Relaxed structures: Pnna GeAsSe(001) on Ia-3 In2O3(100)

2 cells of GeAsSe(001) on 1 of In2O3(100), with [100] along [001]; the film is strained by −0.3% and −0.4% in the plane and +0.5% along its normal. The learned potential PET-MAD placed the film on the substrate, for up to three pairs of terminations. DFT then relaxed up to 6 Å on each side of the interface, with the rest of the substrate held and the rest of the film rigid, and the same atoms of each slab alone.

The interface (32 As, 32 Ge, 64 In, 96 O and 32 Se atoms), relaxed in r2SCAN+rVV10:
256
Lattice="10.1503 0 0 0 10.1503 0 0 0 60.48" pbc="T T F"
O 6.409 3.886 7.893
O 8.836 6.259 7.892
In 5.575 2.577 9.101
In 7.619 5.078 9.124
In 9.663 7.572 9.102
In 2.544 0 9.654
O 3.721 1.761 9.795
O 1.368 8.387 9.793
O 8.963 3.626 10.136
O 6.267 6.527 10.132
O 6.556 1.081 10.16
O 8.681 9.07 10.156
O 1.162 1.143 10.64
O 3.92 9.009 10.645
O 6.185 3.774 10.743
O 9.039 6.376 10.74
In 7.704 2.471 11.405
In 7.526 7.684 11.403
In 5.189 0.315 11.507
In 10.041 9.839 11.506
In 2.545 2.448 11.556
In 9.93 4.764 11.588
In 5.3 5.39 11.585
In 2.536 7.704 11.557
O 3.901 3.886 12.42
O 1.177 6.267 12.422
O 9.044 1.218 12.506
O 6.186 8.935 12.507
O 3.561 1.08 12.812
O 1.169 3.529 12.76
O 3.909 6.622 12.76
O 1.516 9.072 12.812
O 8.54 3.906 12.939
O 6.691 6.246 12.938
O 6.309 1.545 12.964
O 8.921 8.608 12.963
In 7.613 0.001 13.723
In 2.538 5.075 13.668
In 4.769 2.532 14.026
In 9.796 2.534 14.043
In 0.306 7.62 14.027
In 5.43 7.617 14.042
In 2.538 0 14.386
In 7.613 5.076 14.416
O 1.201 1.568 15.144
O 6.276 3.507 15.144
O 8.949 6.643 15.144
O 3.874 8.582 15.144
O 8.582 1.111 15.234
O 3.507 3.964 15.234
O 1.568 6.186 15.234
O 6.643 9.04 15.234
O 3.964 1.201 15.601
O 9.04 3.874 15.601
O 6.186 6.276 15.601
O 1.111 8.949 15.601
In 0 0.34 16.571
In 2.538 2.538 16.571
In 7.613 2.538 16.571
In 5.075 4.735 16.571
In 0 5.415 16.571
In 2.538 7.613 16.571
In 7.613 7.613 16.571
In 5.075 9.81 16.571
O 6.186 1.201 17.541
O 1.111 3.874 17.541
O 3.964 6.276 17.541
O 9.04 8.949 17.541
O 1.568 1.111 17.908
O 6.643 3.964 17.908
O 8.582 6.186 17.908
O 3.507 9.04 17.908
O 8.949 1.568 17.998
O 3.874 3.507 17.998
O 1.201 6.643 17.998
O 6.276 8.582 17.998
In 7.613 0 18.768
In 2.538 5.075 18.768
In 0.34 2.538 19.108
In 5.415 2.538 19.108
In 4.735 7.613 19.108
In 9.81 7.613 19.108
In 2.538 0 19.449
In 7.613 5.075 19.449
O 3.874 1.568 20.219
O 8.949 3.507 20.219
O 6.276 6.643 20.219
O 1.201 8.582 20.219
O 6.643 1.111 20.309
O 1.568 3.964 20.309
O 3.507 6.186 20.309
O 8.582 9.04 20.309
O 1.111 1.201 20.677
O 6.186 3.874 20.677
O 9.04 6.276 20.677
O 3.964 8.949 20.677
In 5.075 0.34 21.646
In 2.538 2.538 21.646
In 7.613 2.538 21.646
In 0 4.735 21.646
In 5.075 5.415 21.646
In 2.538 7.613 21.646
In 7.613 7.613 21.646
In 0 9.81 21.646
O 9.04 1.201 22.616
O 3.964 3.874 22.616
O 1.111 6.276 22.616
O 6.186 8.949 22.616
O 3.507 1.111 22.983
O 8.582 3.964 22.983
O 6.643 6.186 22.983
O 1.568 9.04 22.983
O 6.276 1.568 23.073
O 1.201 3.507 23.073
O 3.874 6.643 23.073
O 8.949 8.582 23.073
In 7.614 0.002 23.833
In 2.535 5.077 23.797
In 4.719 2.516 24.188
In 9.846 2.517 24.196
In 0.351 7.636 24.187
In 5.379 7.635 24.192
In 2.529 0.011 24.522
In 7.617 5.075 24.539
O 1.235 1.576 25.316
O 3.455 3.919 25.285
O 1.601 6.23 25.293
O 3.835 8.598 25.287
O 8.648 1.079 25.36
O 6.275 3.5 25.421
O 8.963 6.646 25.437
O 6.585 9.068 25.356
O 3.993 1.176 25.729
O 1.063 8.991 25.727
O 8.979 3.882 25.787
O 6.259 6.271 25.778
In 4.928 4.788 26.554
In 0.15 5.362 26.59
In 7.612 2.373 26.666
In 7.625 7.778 26.658
In 0.067 0.369 26.829
In 2.626 2.418 26.825
In 2.434 7.741 26.789
In 5.011 9.803 26.793
O 3.98 6.394 27.51
O 6.304 1.074 27.629
O 1.066 3.777 27.619
O 8.945 9.052 27.656
O 3.983 3.588 27.958
O 1.121 6.567 27.995
O 3.531 9.043 28.109
O 1.531 1.134 28.15
O 6.336 8.417 28.245
O 8.907 1.719 28.252
In 2.55 5.074 28.543
In 7.625 10.138 28.84
In 4.596 7.646 29.198
In 0.481 2.511 29.315
O 3.585 5.974 30.153
O 1.949 3.986 30.266
Se 2.351 0.414 31.403
Se 7.13 0.639 31.365
As 2.89 4.941 31.478
Se 0.523 7.375 31.51
As 8.018 4.855 31.579
As 4.682 3.188 31.722
Se 5.501 7.35 31.674
As 9.917 3.293 31.823
Ge 6.361 9.109 32.938
Ge 8.801 1.502 33.002
Ge 1.422 9.027 32.956
Ge 3.545 1.556 33.146
Ge 9.111 6.487 33.081
Ge 6.369 4.063 33.267
Ge 3.813 6.319 33.59
Ge 1.779 4.404 33.818
As 9.821 9.963 34.431
As 8.068 8.238 34.454
As 4.778 10.096 34.537
Se 7.302 2.348 34.623
As 3.032 8.382 34.713
Se 2.054 2.243 34.869
Se 5.755 5.692 34.881
Se 10.098 5.428 34.958
Se 4.708 2.487 37.508
Se 9.783 2.487 37.508
Se 2.865 5.603 37.512
Se 7.94 5.603 37.512
As 2.116 9.997 37.745
As 7.191 9.997 37.745
As 0.377 8.238 37.753
As 5.452 8.238 37.753
Ge 3.79 4.045 39.019
Ge 8.865 4.045 39.019
Ge 1.02 1.519 39.175
Ge 6.095 1.519 39.175
Ge 1.484 6.576 39.182
Ge 6.559 6.576 39.182
Ge 3.786 9.128 39.342
Ge 8.861 9.128 39.342
As 2.119 3.169 40.625
As 7.194 3.169 40.625
As 0.381 4.926 40.621
As 5.456 4.926 40.621
Se 4.674 0.567 40.835
Se 9.749 0.567 40.835
Se 2.903 7.538 40.836
Se 7.979 7.538 40.836
Se 2.134 0.56 43.477
Se 7.21 0.56 43.477
Se 0.362 7.536 43.464
Se 5.437 7.536 43.464
As 4.654 3.173 43.693
As 9.729 3.173 43.693
As 2.92 4.939 43.684
As 7.995 4.939 43.684
Ge 1.251 9.117 44.967
Ge 6.326 9.117 44.967
Ge 3.562 1.516 45.133
Ge 8.637 1.516 45.133
Ge 4.025 6.58 45.13
Ge 9.1 6.58 45.13
Ge 1.256 4.053 45.287
Ge 6.331 4.053 45.287
As 2.918 8.242 46.562
As 7.993 8.242 46.562
As 4.659 9.996 46.563
As 9.734 9.996 46.563
Se 2.179 2.493 46.796
Se 7.255 2.493 46.796
Se 0.331 5.605 46.799
Se 5.406 5.605 46.799
Se 4.682 2.449 49.43
Se 9.757 2.449 49.43
Se 2.888 5.642 49.439
Se 7.964 5.642 49.439
As 0.374 8.238 49.713
As 5.449 8.238 49.713
As 2.116 9.99 49.703
As 7.191 9.99 49.703
Ge 3.786 4.043 50.912
Ge 8.861 4.043 50.912
Ge 1.009 1.514 51.107
Ge 6.084 1.514 51.107
Ge 1.487 6.574 51.122
Ge 6.562 6.574 51.122
Ge 3.781 9.121 51.307
Ge 8.856 9.121 51.307
As 2.125 3.175 52.523
As 7.2 3.175 52.523
As 0.376 4.903 52.526
As 5.451 4.903 52.526
Se 4.707 0.548 52.79
Se 9.782 0.548 52.79
Se 2.867 7.55 52.8
Se 7.942 7.55 52.8

The strained slab of Pnna GeAsSe(001) alone (32 As, 32 Ge and 32 Se atoms), relaxed in r2SCAN+rVV10:
96
Lattice="10.1503 0 0 0 10.1503 0 0 0 34.56" pbc="T T F"
Se 2.173 0.593 6.641
Se 7.247 0.592 6.64
Se 0.336 7.591 6.637
Se 5.411 7.591 6.638
As 4.667 3.228 6.911
As 9.742 3.227 6.911
As 2.916 4.958 6.91
As 7.992 4.958 6.909
Ge 1.256 9.166 8.127
Ge 6.331 9.165 8.126
Ge 3.553 1.56 8.317
Ge 8.628 1.561 8.316
Ge 4.032 6.624 8.32
Ge 9.109 6.624 8.317
Ge 1.255 4.092 8.518
Ge 6.332 4.091 8.519
As 2.923 8.293 9.729
As 7.998 8.291 9.728
As 4.666 10.043 9.725
As 9.739 10.042 9.724
Se 2.152 2.495 9.997
Se 7.229 2.494 9.999
Se 0.358 5.686 9.999
Se 5.435 5.686 9.998
Se 4.712 2.532 12.63
Se 9.787 2.532 12.63
Se 2.868 5.648 12.635
Se 7.943 5.648 12.635
As 0.38 8.283 12.876
As 5.456 8.283 12.876
As 2.12 10.043 12.867
As 7.195 10.043 12.867
Ge 3.793 4.09 14.141
Ge 8.868 4.09 14.141
Ge 1.024 1.565 14.297
Ge 6.099 1.565 14.297
Ge 1.488 6.621 14.304
Ge 6.563 6.621 14.304
Ge 3.789 9.173 14.464
Ge 8.864 9.173 14.464
As 2.122 3.214 15.747
As 7.197 3.214 15.747
As 0.385 4.972 15.743
As 5.46 4.972 15.743
Se 4.677 0.612 15.958
Se 9.752 0.612 15.958
Se 2.907 7.583 15.958
Se 7.982 7.583 15.958
Se 2.138 0.605 18.6
Se 7.213 0.605 18.6
Se 0.365 7.581 18.587
Se 5.44 7.581 18.587
As 4.657 3.218 18.816
As 9.732 3.218 18.816
As 2.923 4.984 18.806
As 7.999 4.984 18.806
Ge 1.254 9.162 20.089
Ge 6.329 9.162 20.089
Ge 3.566 1.561 20.255
Ge 8.641 1.561 20.255
Ge 4.029 6.626 20.252
Ge 9.104 6.626 20.252
Ge 1.26 4.098 20.41
Ge 6.335 4.098 20.41
As 2.921 8.287 21.684
As 7.996 8.287 21.684
As 4.663 10.041 21.685
As 9.738 10.041 21.685
Se 2.183 2.538 21.918
Se 7.258 2.538 21.918
Se 0.334 5.65 21.921
Se 5.409 5.65 21.921
Se 4.685 2.494 24.553
Se 9.76 2.494 24.553
Se 2.892 5.687 24.562
Se 7.967 5.687 24.562
As 0.377 8.283 24.835
As 5.452 8.283 24.835
As 2.119 10.035 24.825
As 7.194 10.035 24.825
Ge 3.79 4.088 26.035
Ge 8.865 4.088 26.035
Ge 1.012 1.559 26.229
Ge 6.088 1.559 26.229
Ge 1.49 6.619 26.244
Ge 6.566 6.619 26.244
Ge 3.784 9.166 26.429
Ge 8.86 9.166 26.429
As 2.128 3.22 27.645
As 7.203 3.22 27.645
As 0.38 4.948 27.648
As 5.455 4.948 27.648
Se 4.71 0.593 27.913
Se 9.785 0.593 27.913
Se 2.87 7.595 27.923
Se 7.945 7.595 27.923
